Relaxed structures from a DFT study of atomic H adsorbed on Mo(110) precovered with 11.4 O per nm²

They can include metastable forms and reference structures, such as a clean host or a free molecule. Learned potentials proposed many of the starting structures, and made any amorphous part.

A slab (Mo100O20), relaxed in rev-vdW-DF2 with the first 50 atoms held:
120
Lattice="13.6343 0 0 -4.5448 12.8545 0 0 0 22.5" pbc="T T F"
Mo 0 0 6
Mo 2.727 0 6
Mo 5.454 0 6
Mo 8.181 0 6
Mo 10.907 0 6
Mo -0.909 2.571 6
Mo 1.818 2.571 6
Mo 4.545 2.571 6
Mo 7.272 2.571 6
Mo 9.998 2.571 6
Mo -1.818 5.142 6
Mo 0.909 5.142 6
Mo 3.636 5.142 6
Mo 6.363 5.142 6
Mo 9.089 5.142 6
Mo -2.727 7.713 6
Mo 0 7.713 6
Mo 2.727 7.713 6
Mo 5.454 7.713 6
Mo 8.181 7.713 6
Mo -3.636 10.284 6
Mo -0.909 10.284 6
Mo 1.818 10.284 6
Mo 4.545 10.284 6
Mo 7.272 10.284 6
Mo 0.909 1.286 8.226
Mo 3.636 1.286 8.226
Mo 6.363 1.286 8.226
Mo 9.089 1.286 8.226
Mo 11.816 1.286 8.226
Mo 0 3.856 8.226
Mo 2.727 3.856 8.226
Mo 5.454 3.856 8.226
Mo 8.181 3.856 8.226
Mo 10.907 3.856 8.226
Mo -0.909 6.427 8.226
Mo 1.818 6.427 8.226
Mo 4.545 6.427 8.226
Mo 7.272 6.427 8.226
Mo 9.999 6.427 8.226
Mo -1.818 8.998 8.226
Mo 0.909 8.998 8.226
Mo 3.636 8.998 8.226
Mo 6.363 8.998 8.226
Mo 9.089 8.998 8.226
Mo -2.727 11.569 8.226
Mo 0 11.569 8.226
Mo 2.727 11.569 8.226
Mo 5.454 11.569 8.226
Mo 8.181 11.569 8.226
Mo 1.814 2.592 10.42
Mo 0.892 5.176 10.437
Mo -2.719 7.766 10.446
Mo 2.729 0.004 10.456
Mo -0.019 0.075 10.467
Mo 4.546 2.528 10.473
Mo 7.303 2.477 10.467
Mo -0.907 2.641 10.474
Mo 10.02 2.556 10.459
Mo 6.391 5.05 10.466
Mo 3.633 5.103 10.476
Mo 9.12 5.119 10.46
Mo -1.812 5.199 10.458
Mo 5.481 7.625 10.465
Mo -0.014 7.735 10.455
Mo 2.729 7.682 10.478
Mo 8.218 7.707 10.465
Mo 4.575 10.2 10.466
Mo -0.904 10.284 10.467
Mo 1.825 10.256 10.471
Mo 7.287 10.28 10.451
Mo -3.652 10.362 10.455
Mo 0.918 12.814 10.468
Mo 3.669 12.769 10.468
Mo 6.391 12.848 10.465
Mo 1.874 6.445 12.65
Mo -2.743 11.675 12.621
Mo 9.203 0.897 12.677
Mo 6.466 1.132 12.739
Mo 0.929 1.39 12.676
Mo 3.664 1.355 12.659
Mo 11.739 1.599 12.675
Mo 8.311 3.466 12.669
Mo 5.571 3.708 12.728
Mo 0.004 3.949 12.675
Mo 2.735 3.905 12.656
Mo 10.849 4.172 12.67
Mo 7.399 6.013 12.684
Mo 4.658 6.274 12.727
Mo 9.92 6.757 12.656
Mo 6.47 8.589 12.678
Mo 3.739 8.848 12.74
Mo 0.985 9.013 12.701
Mo -1.85 9.123 12.653
Mo 9.032 9.281 12.673
Mo 5.566 11.196 12.672
Mo 2.816 11.407 12.742
Mo 0.032 11.614 12.718
Mo 8.162 11.837 12.713
Mo -0.898 6.554 12.778
O 10.042 2.533 13.686
O 9.152 5.125 13.675
O 8.257 7.661 13.669
O 7.356 10.209 13.669
O 6.42 12.805 13.684
O -1.489 10.744 13.839
O 7.775 0.169 13.936
O 4.927 0.402 13.888
O -0.383 2.355 13.864
O 6.876 2.753 13.934
O 4.033 2.956 13.858
O -1.334 4.964 13.889
O 5.982 5.326 13.93
O 3.145 5.493 13.864
O 5.076 7.883 13.928
O 2.257 8.017 13.89
O -0.52 8.162 13.862
O 4.158 10.45 13.932
O 1.336 10.637 13.912
O -3.996 12.642 13.865

A slab (Mo100O20), relaxed in rev-vdW-DF2 with the first 50 atoms held:
120
Lattice="13.6343 0 0 -4.5448 12.8545 0 0 0 22.5" pbc="T T F"
Mo 0 0 6
Mo 2.727 0 6
Mo 5.454 0 6
Mo 8.181 0 6
Mo 10.907 0 6
Mo -0.909 2.571 6
Mo 1.818 2.571 6
Mo 4.545 2.571 6
Mo 7.272 2.571 6
Mo 9.998 2.571 6
Mo -1.818 5.142 6
Mo 0.909 5.142 6
Mo 3.636 5.142 6
Mo 6.363 5.142 6
Mo 9.089 5.142 6
Mo -2.727 7.713 6
Mo 0 7.713 6
Mo 2.727 7.713 6
Mo 5.454 7.713 6
Mo 8.181 7.713 6
Mo -3.636 10.284 6
Mo -0.909 10.284 6
Mo 1.818 10.284 6
Mo 4.545 10.284 6
Mo 7.272 10.284 6
Mo 0.909 1.286 8.226
Mo 3.636 1.286 8.226
Mo 6.363 1.286 8.226
Mo 9.089 1.286 8.226
Mo 11.816 1.286 8.226
Mo 0 3.856 8.226
Mo 2.727 3.856 8.226
Mo 5.454 3.856 8.226
Mo 8.181 3.856 8.226
Mo 10.907 3.856 8.226
Mo -0.909 6.427 8.226
Mo 1.818 6.427 8.226
Mo 4.545 6.427 8.226
Mo 7.272 6.427 8.226
Mo 9.999 6.427 8.226
Mo -1.818 8.998 8.226
Mo 0.909 8.998 8.226
Mo 3.636 8.998 8.226
Mo 6.363 8.998 8.226
Mo 9.089 8.998 8.226
Mo -2.727 11.569 8.226
Mo 0 11.569 8.226
Mo 2.727 11.569 8.226
Mo 5.454 11.569 8.226
Mo 8.181 11.569 8.226
Mo 2.723 0.046 10.429
Mo 1.818 2.614 10.443
Mo -1.796 5.134 10.435
Mo -0.007 7.755 10.43
Mo -3.59 10.257 10.447
Mo -0.915 10.33 10.43
Mo -4.487 12.814 10.434
Mo 5.451 0.002 10.482
Mo 7.284 2.528 10.463
Mo 10.035 2.484 10.453
Mo -0.86 2.552 10.484
Mo 4.548 2.584 10.47
Mo 6.375 5.106 10.466
Mo 9.12 5.061 10.456
Mo 0.894 5.171 10.471
Mo 3.635 5.159 10.463
Mo 8.223 7.628 10.47
Mo -2.687 7.697 10.454
Mo 2.72 7.713 10.483
Mo 5.475 7.676 10.47
Mo 4.567 10.243 10.473
Mo 7.315 10.204 10.463
Mo 1.815 10.284 10.48
Mo 3.656 12.811 10.466
Mo 6.428 12.775 10.476
Mo 12.015 0.964 12.636
Mo 3.694 1.421 12.647
Mo 9.207 1.086 12.715
Mo 6.472 1.262 12.729
Mo 1.025 1.521 12.703
Mo 10.956 3.448 12.675
Mo 8.268 3.659 12.719
Mo 5.536 3.836 12.726
Mo 2.757 4.02 12.694
Mo -0.08 4.075 12.683
Mo 10.103 6 12.685
Mo 7.386 6.234 12.725
Mo 4.629 6.4 12.723
Mo 1.81 6.601 12.673
Mo -0.914 6.669 12.657
Mo 9.227 8.571 12.696
Mo 6.49 8.812 12.727
Mo 3.74 8.985 12.721
Mo -1.802 9.246 12.655
Mo 0.894 9.168 12.668
Mo 8.337 11.136 12.662
Mo 5.599 11.402 12.733
Mo 2.84 11.551 12.719
Mo 0.004 11.721 12.666
Mo -2.715 11.83 12.664
O -1.687 4.992 13.647
O -2.584 7.611 13.644
O -3.51 10.208 13.647
O -4.488 12.838 13.632
O 1.238 3.148 13.843
O 10.616 0.192 13.867
O 7.763 0.311 13.932
O 4.955 0.448 13.865
O 9.617 2.703 13.921
O 6.831 2.878 13.932
O 4.04 3 13.869
O 8.709 5.271 13.922
O 5.922 5.453 13.922
O 3.098 5.653 13.883
O 7.822 7.848 13.923
O 5.028 8.03 13.916
O 2.201 8.203 13.852
O 6.929 10.433 13.914
O 4.141 10.609 13.917
O 1.31 10.758 13.854

A slab (Mo100O20), relaxed in rev-vdW-DF2 with the first 50 atoms held:
120
Lattice="13.6343 0 0 -4.5448 12.8545 0 0 0 22.5" pbc="T T F"
Mo 0 0 6
Mo 2.727 0 6
Mo 5.454 0 6
Mo 8.181 0 6
Mo 10.907 0 6
Mo -0.909 2.571 6
Mo 1.818 2.571 6
Mo 4.545 2.571 6
Mo 7.272 2.571 6
Mo 9.998 2.571 6
Mo -1.818 5.142 6
Mo 0.909 5.142 6
Mo 3.636 5.142 6
Mo 6.363 5.142 6
Mo 9.089 5.142 6
Mo -2.727 7.713 6
Mo 0 7.713 6
Mo 2.727 7.713 6
Mo 5.454 7.713 6
Mo 8.181 7.713 6
Mo -3.636 10.284 6
Mo -0.909 10.284 6
Mo 1.818 10.284 6
Mo 4.545 10.284 6
Mo 7.272 10.284 6
Mo 0.909 1.286 8.226
Mo 3.636 1.286 8.226
Mo 6.363 1.286 8.226
Mo 9.089 1.286 8.226
Mo 11.816 1.286 8.226
Mo 0 3.856 8.226
Mo 2.727 3.856 8.226
Mo 5.454 3.856 8.226
Mo 8.181 3.856 8.226
Mo 10.907 3.856 8.226
Mo -0.909 6.427 8.226
Mo 1.818 6.427 8.226
Mo 4.545 6.427 8.226
Mo 7.272 6.427 8.226
Mo 9.999 6.427 8.226
Mo -1.818 8.998 8.226
Mo 0.909 8.998 8.226
Mo 3.636 8.998 8.226
Mo 6.363 8.998 8.226
Mo 9.089 8.998 8.226
Mo -2.727 11.569 8.226
Mo 0 11.569 8.226
Mo 2.727 11.569 8.226
Mo 5.454 11.569 8.226
Mo 8.181 11.569 8.226
Mo 1.802 2.624 10.447
Mo 0.916 5.19 10.445
Mo -0.008 7.765 10.433
Mo -0.915 10.338 10.427
Mo -4.522 12.835 10.448
Mo 2.715 0.071 10.453
Mo -0.868 2.539 10.464
Mo 7.288 2.524 10.462
Mo 10.039 2.48 10.464
Mo 4.532 2.586 10.468
Mo 9.129 5.05 10.463
Mo -1.773 5.118 10.464
Mo 6.37 5.102 10.467
Mo 3.619 5.161 10.456
Mo 8.219 7.626 10.462
Mo -2.685 7.693 10.458
Mo 2.72 7.722 10.479
Mo 5.466 7.68 10.465
Mo 4.555 10.243 10.473
Mo 7.309 10.198 10.464
Mo -3.594 10.277 10.457
Mo 1.81 10.291 10.486
Mo 3.647 12.814 10.472
Mo 6.402 12.764 10.465
Mo 0.914 12.853 10.468
Mo 3.631 1.416 12.601
Mo 5.557 3.876 12.648
Mo -0.058 4.171 12.646
Mo 11.963 0.885 12.673
Mo 9.202 1.098 12.729
Mo 6.401 1.308 12.725
Mo 0.924 1.546 12.697
Mo 11.054 3.424 12.692
Mo 8.307 3.674 12.721
Mo 10.14 5.993 12.68
Mo 7.401 6.252 12.723
Mo 4.63 6.427 12.702
Mo 1.804 6.592 12.664
Mo -0.924 6.725 12.68
Mo 9.227 8.568 12.688
Mo 6.48 8.81 12.726
Mo 3.727 8.992 12.723
Mo 0.89 9.173 12.665
Mo -1.819 9.275 12.672
Mo 8.304 11.14 12.687
Mo 5.568 11.39 12.735
Mo 2.82 11.571 12.722
Mo -0.028 11.731 12.669
Mo -2.75 11.819 12.659
Mo 2.726 4.023 12.764
O -0.822 2.533 13.669
O -1.72 5.089 13.658
O -2.62 7.643 13.657
O -3.524 10.195 13.656
O -4.434 12.764 13.658
O 1.28 10.773 13.85
O 10.542 0.148 13.923
O 7.72 0.345 13.912
O 4.888 0.491 13.86
O 2.343 2.412 13.878
O 9.628 2.723 13.921
O 6.798 2.935 13.893
O 8.729 5.291 13.919
O 5.914 5.446 13.886
O 3.141 5.609 13.871
O 7.821 7.855 13.923
O 5.021 8.036 13.922
O 2.18 8.188 13.851
O 6.908 10.423 13.922
O 4.106 10.613 13.927

A slab (Mo100O20), relaxed in rev-vdW-DF2 with the first 50 atoms held:
120
Lattice="13.6343 0 0 -4.5448 12.8545 0 0 0 22.5" pbc="T T F"
Mo 0 0 6
Mo 2.727 0 6
Mo 5.454 0 6
Mo 8.181 0 6
Mo 10.907 0 6
Mo -0.909 2.571 6
Mo 1.818 2.571 6
Mo 4.545 2.571 6
Mo 7.272 2.571 6
Mo 9.998 2.571 6
Mo -1.818 5.142 6
Mo 0.909 5.142 6
Mo 3.636 5.142 6
Mo 6.363 5.142 6
Mo 9.089 5.142 6
Mo -2.727 7.713 6
Mo 0 7.713 6
Mo 2.727 7.713 6
Mo 5.454 7.713 6
Mo 8.181 7.713 6
Mo -3.636 10.284 6
Mo -0.909 10.284 6
Mo 1.818 10.284 6
Mo 4.545 10.284 6
Mo 7.272 10.284 6
Mo 0.909 1.286 8.226
Mo 3.636 1.286 8.226
Mo 6.363 1.286 8.226
Mo 9.089 1.286 8.226
Mo 11.816 1.286 8.226
Mo 0 3.856 8.226
Mo 2.727 3.856 8.226
Mo 5.454 3.856 8.226
Mo 8.181 3.856 8.226
Mo 10.907 3.856 8.226
Mo -0.909 6.427 8.226
Mo 1.818 6.427 8.226
Mo 4.545 6.427 8.226
Mo 7.272 6.427 8.226
Mo 9.999 6.427 8.226
Mo -1.818 8.998 8.226
Mo 0.909 8.998 8.226
Mo 3.636 8.998 8.226
Mo 6.363 8.998 8.226
Mo 9.089 8.998 8.226
Mo -2.727 11.569 8.226
Mo 0 11.569 8.226
Mo 2.727 11.569 8.226
Mo 5.454 11.569 8.226
Mo 8.181 11.569 8.226
Mo 7.26 2.555 10.431
Mo 0.916 5.199 10.437
Mo -0.019 7.798 10.448
Mo 3.645 12.809 10.446
Mo 5.437 0.045 10.464
Mo 2.715 0.071 10.471
Mo -0.886 2.545 10.471
Mo 10.01 2.485 10.463
Mo 1.815 2.622 10.462
Mo 4.546 2.603 10.483
Mo -1.791 5.139 10.469
Mo 6.361 5.127 10.462
Mo 9.105 5.07 10.469
Mo 3.636 5.151 10.482
Mo 8.207 7.644 10.466
Mo -2.727 7.714 10.452
Mo 2.737 7.711 10.468
Mo 5.462 7.684 10.47
Mo 4.569 10.232 10.452
Mo 7.298 10.203 10.469
Mo -3.625 10.28 10.456
Mo 1.814 10.305 10.481
Mo -0.944 10.368 10.454
Mo -4.535 12.831 10.453
Mo 6.393 12.764 10.457
Mo 0.864 9.098 12.628
Mo 2.752 11.578 12.606
Mo 11.953 0.902 12.672
Mo 9.154 1.196 12.666
Mo 6.397 1.269 12.655
Mo 3.559 1.426 12.724
Mo 0.85 1.606 12.677
Mo 11.048 3.466 12.69
Mo 8.254 3.717 12.658
Mo -0.071 4.203 12.653
Mo 10.095 6.043 12.694
Mo 7.356 6.288 12.729
Mo 4.623 6.419 12.703
Mo 1.776 6.568 12.661
Mo -0.972 6.719 12.659
Mo 9.18 8.641 12.679
Mo 6.445 8.852 12.741
Mo 3.668 9.012 12.706
Mo -1.864 9.292 12.68
Mo 8.278 11.203 12.677
Mo 5.503 11.463 12.73
Mo -0.025 11.677 12.728
Mo -2.785 11.893 12.665
Mo 5.555 3.817 12.763
Mo 2.642 4.034 12.77
O -0.901 2.588 13.68
O -1.732 5.103 13.672
O -2.615 7.633 13.668
O -3.585 10.245 13.678
O 9.074 12.851 13.686
O 2.139 8.181 13.841
O 1.495 12.508 13.84
O 10.425 0.249 13.896
O 5.072 2.233 13.867
O 2.224 2.467 13.925
O 9.569 2.784 13.871
O 8.682 5.281 13.893
O 5.922 5.405 13.911
O 3.117 5.603 13.868
O 7.781 7.884 13.938
O 4.965 8.046 13.901
O -0.38 10.023 13.892
O 6.828 10.482 13.922
O 3.988 10.683 13.875
O -1.352 12.655 13.914

A slab (HMo100O20), relaxed in rev-vdW-DF2 with the first 50 atoms held:
121
Lattice="13.6343 0 0 -4.5448 12.8545 0 0 0 20" pbc="T T F"
Mo 0 0 6
Mo 2.727 0 6
Mo 5.454 0 6
Mo 8.181 0 6
Mo 10.907 0 6
Mo -0.909 2.571 6
Mo 1.818 2.571 6
Mo 4.545 2.571 6
Mo 7.272 2.571 6
Mo 9.998 2.571 6
Mo -1.818 5.142 6
Mo 0.909 5.142 6
Mo 3.636 5.142 6
Mo 6.363 5.142 6
Mo 9.089 5.142 6
Mo -2.727 7.713 6
Mo 0 7.713 6
Mo 2.727 7.713 6
Mo 5.454 7.713 6
Mo 8.181 7.713 6
Mo -3.636 10.284 6
Mo -0.909 10.284 6
Mo 1.818 10.284 6
Mo 4.545 10.284 6
Mo 7.272 10.284 6
Mo 0.909 1.286 8.226
Mo 3.636 1.286 8.226
Mo 6.363 1.286 8.226
Mo 9.089 1.286 8.226
Mo 11.816 1.286 8.226
Mo 0 3.856 8.226
Mo 2.727 3.856 8.226
Mo 5.454 3.856 8.226
Mo 8.181 3.856 8.226
Mo 10.907 3.856 8.226
Mo -0.909 6.427 8.226
Mo 1.818 6.427 8.226
Mo 4.545 6.427 8.226
Mo 7.272 6.427 8.226
Mo 9.999 6.427 8.226
Mo -1.818 8.998 8.226
Mo 0.909 8.998 8.226
Mo 3.636 8.998 8.226
Mo 6.363 8.998 8.226
Mo 9.089 8.998 8.226
Mo -2.727 11.569 8.226
Mo 0 11.569 8.226
Mo 2.727 11.569 8.226
Mo 5.454 11.569 8.226
Mo 8.181 11.569 8.226
Mo 10.914 0.042 10.419
Mo 4.576 2.485 10.446
Mo 10.002 2.618 10.434
Mo 6.393 5.118 10.447
Mo 8.173 7.754 10.429
Mo 4.588 10.259 10.45
Mo 7.265 10.331 10.43
Mo 3.699 12.822 10.438
Mo 0.001 0.002 10.481
Mo 1.831 2.53 10.465
Mo 7.322 2.54 10.488
Mo -0.899 2.585 10.468
Mo 0.921 5.108 10.466
Mo 3.667 5.059 10.455
Mo -1.821 5.16 10.46
Mo 9.065 5.167 10.486
Mo 2.766 7.628 10.465
Mo 0.019 7.676 10.471
Mo 5.495 7.693 10.453
Mo 10.898 7.71 10.482
Mo -0.887 10.241 10.472
Mo 1.865 10.202 10.468
Mo 9.996 10.284 10.478
Mo -1.797 12.81 10.466
Mo 0.967 12.771 10.476
Mo 6.569 0.912 12.649
Mo 11.876 1.429 12.645
Mo 3.752 1.089 12.715
Mo 1.022 1.264 12.728
Mo 9.248 1.513 12.664
Mo 5.506 3.447 12.655
Mo 2.815 3.664 12.72
Mo 0.087 3.841 12.728
Mo 10.95 4.007 12.679
Mo 4.654 6.01 12.67
Mo 1.931 6.241 12.723
Mo -0.832 6.396 12.723
Mo 9.979 6.595 12.678
Mo 7.256 6.715 12.667
Mo 3.773 8.58 12.686
Mo 1.033 8.812 12.725
Mo -1.716 8.985 12.719
Mo 9.077 9.174 12.667
Mo 6.376 9.266 12.659
Mo 2.889 11.147 12.678
Mo 0.152 11.406 12.734
Mo -2.611 11.552 12.716
Mo 8.19 11.725 12.666
Mo 5.473 11.84 12.664
Mo 8.064 4.139 12.806
H 6.852 2.558 13.645
O 5.566 7.639 13.641
O 4.664 10.222 13.649
O 3.717 12.83 13.637
O 6.453 5.074 13.652
O 9.399 3.168 13.834
O 10.38 8.2 13.848
O 5.136 0.18 13.888
O 2.309 0.31 13.93
O 13.137 0.451 13.863
O 4.139 2.709 13.914
O 1.376 2.877 13.933
O 12.227 3.003 13.871
O 3.26 5.281 13.916
O 0.469 5.457 13.923
O 11.267 5.646 13.88
O 2.373 7.855 13.918
O -0.428 8.027 13.913
O 1.481 10.431 13.916
O -1.31 10.608 13.912
O 9.496 10.76 13.855

A slab (HMo100O20), relaxed in rev-vdW-DF2 with the first 50 atoms held:
121
Lattice="13.6343 0 0 -4.5448 12.8545 0 0 0 20" pbc="T T F"
Mo 0 0 6
Mo 2.727 0 6
Mo 5.454 0 6
Mo 8.181 0 6
Mo 10.907 0 6
Mo -0.909 2.571 6
Mo 1.818 2.571 6
Mo 4.545 2.571 6
Mo 7.272 2.571 6
Mo 9.998 2.571 6
Mo -1.818 5.142 6
Mo 0.909 5.142 6
Mo 3.636 5.142 6
Mo 6.363 5.142 6
Mo 9.089 5.142 6
Mo -2.727 7.713 6
Mo 0 7.713 6
Mo 2.727 7.713 6
Mo 5.454 7.713 6
Mo 8.181 7.713 6
Mo -3.636 10.284 6
Mo -0.909 10.284 6
Mo 1.818 10.284 6
Mo 4.545 10.284 6
Mo 7.272 10.284 6
Mo 0.909 1.286 8.226
Mo 3.636 1.286 8.226
Mo 6.363 1.286 8.226
Mo 9.089 1.286 8.226
Mo 11.816 1.286 8.226
Mo 0 3.856 8.226
Mo 2.727 3.856 8.226
Mo 5.454 3.856 8.226
Mo 8.181 3.856 8.226
Mo 10.907 3.856 8.226
Mo -0.909 6.427 8.226
Mo 1.818 6.427 8.226
Mo 4.545 6.427 8.226
Mo 7.272 6.427 8.226
Mo 9.999 6.427 8.226
Mo -1.818 8.998 8.226
Mo 0.909 8.998 8.226
Mo 3.636 8.998 8.226
Mo 6.363 8.998 8.226
Mo 9.089 8.998 8.226
Mo -2.727 11.569 8.226
Mo 0 11.569 8.226
Mo 2.727 11.569 8.226
Mo 5.454 11.569 8.226
Mo 8.181 11.569 8.226
Mo 10.902 0.039 10.445
Mo 13.629 0.011 10.446
Mo 7.31 2.549 10.449
Mo 9.991 2.622 10.426
Mo 6.397 5.101 10.439
Mo 9.08 5.204 10.437
Mo 2.766 7.616 10.442
Mo -3.626 10.311 10.426
Mo 3.667 12.835 10.448
Mo 1.833 2.533 10.463
Mo 4.582 2.48 10.464
Mo 12.719 2.57 10.484
Mo 3.676 5.046 10.452
Mo 0.922 5.097 10.467
Mo 11.813 5.143 10.483
Mo -2.719 7.726 10.474
Mo 0.013 7.671 10.469
Mo 5.513 7.674 10.498
Mo 8.173 7.768 10.476
Mo -0.888 10.242 10.459
Mo 1.859 10.193 10.454
Mo 4.598 10.256 10.47
Mo 7.257 10.321 10.478
Mo -1.799 12.817 10.471
Mo 0.948 12.767 10.463
Mo 10.037 6.551 12.649
Mo 3.74 8.572 12.638
Mo 9.145 9.171 12.625
Mo 6.504 0.868 12.682
Mo 3.774 1.116 12.725
Mo 1.003 1.265 12.703
Mo 11.802 1.456 12.678
Mo 9.088 1.594 12.665
Mo 5.602 3.445 12.674
Mo 2.85 3.665 12.723
Mo 0.107 3.842 12.72
Mo 10.905 4.016 12.668
Mo 8.18 4.165 12.663
Mo 4.691 5.987 12.672
Mo 1.937 6.237 12.721
Mo -0.798 6.421 12.719
Mo 1.012 8.815 12.722
Mo -1.758 9.011 12.724
Mo 2.864 11.171 12.654
Mo 0.136 11.387 12.715
Mo -2.621 11.565 12.658
Mo 8.26 11.738 12.66
Mo 5.429 11.902 12.673
Mo 7.258 6.773 12.811
Mo 6.253 9.366 12.883
O 7.385 2.523 13.636
O 6.504 5.107 13.654
O 5.309 7.653 13.719
O 4.544 10.233 13.67
O 3.729 12.82 13.654
O 10.376 8.169 13.84
O 7.723 8.433 13.838
H 6.864 11.071 13.778
O 5.103 0.148 13.919
O 2.293 0.285 13.882
O 13.141 0.467 13.858
O 4.203 2.723 13.919
O 1.395 2.883 13.918
O 12.207 3.044 13.855
O 3.269 5.279 13.909
O 0.484 5.463 13.925
O 11.314 5.607 13.856
O 2.341 7.853 13.907
O -0.447 8.038 13.918
O 1.456 10.434 13.907
O -1.369 10.632 13.897

A slab (HMo100O20), relaxed in rev-vdW-DF2 with the first 50 atoms held:
121
Lattice="13.6343 0 0 -4.5448 12.8545 0 0 0 20" pbc="T T F"
Mo 0 0 6
Mo 2.727 0 6
Mo 5.454 0 6
Mo 8.181 0 6
Mo 10.907 0 6
Mo -0.909 2.571 6
Mo 1.818 2.571 6
Mo 4.545 2.571 6
Mo 7.272 2.571 6
Mo 9.998 2.571 6
Mo -1.818 5.142 6
Mo 0.909 5.142 6
Mo 3.636 5.142 6
Mo 6.363 5.142 6
Mo 9.089 5.142 6
Mo -2.727 7.713 6
Mo 0 7.713 6
Mo 2.727 7.713 6
Mo 5.454 7.713 6
Mo 8.181 7.713 6
Mo -3.636 10.284 6
Mo -0.909 10.284 6
Mo 1.818 10.284 6
Mo 4.545 10.284 6
Mo 7.272 10.284 6
Mo 0.909 1.286 8.226
Mo 3.636 1.286 8.226
Mo 6.363 1.286 8.226
Mo 9.089 1.286 8.226
Mo 11.816 1.286 8.226
Mo 0 3.856 8.226
Mo 2.727 3.856 8.226
Mo 5.454 3.856 8.226
Mo 8.181 3.856 8.226
Mo 10.907 3.856 8.226
Mo -0.909 6.427 8.226
Mo 1.818 6.427 8.226
Mo 4.545 6.427 8.226
Mo 7.272 6.427 8.226
Mo 9.999 6.427 8.226
Mo -1.818 8.998 8.226
Mo 0.909 8.998 8.226
Mo 3.636 8.998 8.226
Mo 6.363 8.998 8.226
Mo 9.089 8.998 8.226
Mo -2.727 11.569 8.226
Mo 0 11.569 8.226
Mo 2.727 11.569 8.226
Mo 5.454 11.569 8.226
Mo 8.181 11.569 8.226
Mo 9.991 2.615 10.428
Mo 6.406 5.106 10.445
Mo 9.082 5.191 10.433
Mo 5.521 7.676 10.445
Mo 8.177 7.758 10.44
Mo 3.656 12.848 10.43
Mo -0.001 0.013 10.465
Mo 10.893 0.03 10.47
Mo 1.84 2.531 10.469
Mo 4.59 2.487 10.471
Mo 7.312 2.553 10.453
Mo 12.719 2.571 10.483
Mo 0.932 5.1 10.473
Mo 3.678 5.059 10.457
Mo 11.813 5.145 10.481
Mo 2.795 7.633 10.475
Mo -2.726 7.717 10.483
Mo 0.021 7.668 10.466
Mo -0.894 10.245 10.462
Mo 1.851 10.2 10.451
Mo -3.627 10.31 10.458
Mo 4.587 10.266 10.485
Mo 7.267 10.322 10.456
Mo -1.799 12.822 10.464
Mo 0.941 12.775 10.456
Mo 4.704 5.99 12.647
Mo 3.826 8.694 12.621
Mo 6.466 0.862 12.683
Mo 3.748 1.089 12.726
Mo 0.997 1.252 12.72
Mo 9.085 1.534 12.655
Mo 11.809 1.454 12.674
Mo 5.593 3.426 12.699
Mo 2.857 3.666 12.726
Mo 0.11 3.836 12.719
Mo 10.9 4.016 12.665
Mo 8.189 4.117 12.659
Mo 1.966 6.258 12.734
Mo -0.784 6.402 12.718
Mo 10.023 6.566 12.665
Mo 7.287 6.692 12.695
Mo 1.027 8.795 12.713
Mo -1.702 8.966 12.731
Mo 9.187 9.137 12.659
Mo 6.477 9.235 12.719
Mo 2.766 11.165 12.681
Mo 0.087 11.369 12.718
Mo -2.65 11.531 12.723
Mo 8.217 11.727 12.703
Mo 5.379 11.789 12.687
O 7.419 2.473 13.642
O 5.395 7.708 13.635
O 3.774 12.704 13.639
O 6.48 5.068 13.659
O 12.207 3.054 13.85
H 7.819 8.325 13.79
O 5.074 0.127 13.921
O 2.287 0.302 13.917
O 13.098 0.51 13.882
O 4.186 2.701 13.924
O 1.396 2.881 13.914
O 3.298 5.286 13.907
O 0.513 5.458 13.917
O 11.322 5.603 13.853
O 2.43 7.897 13.864
O -0.41 8.011 13.934
O 10.441 8.145 13.876
O 1.433 10.412 13.924
O -1.347 10.584 13.93
O 9.507 10.74 13.894
O 6.68 10.891 13.853
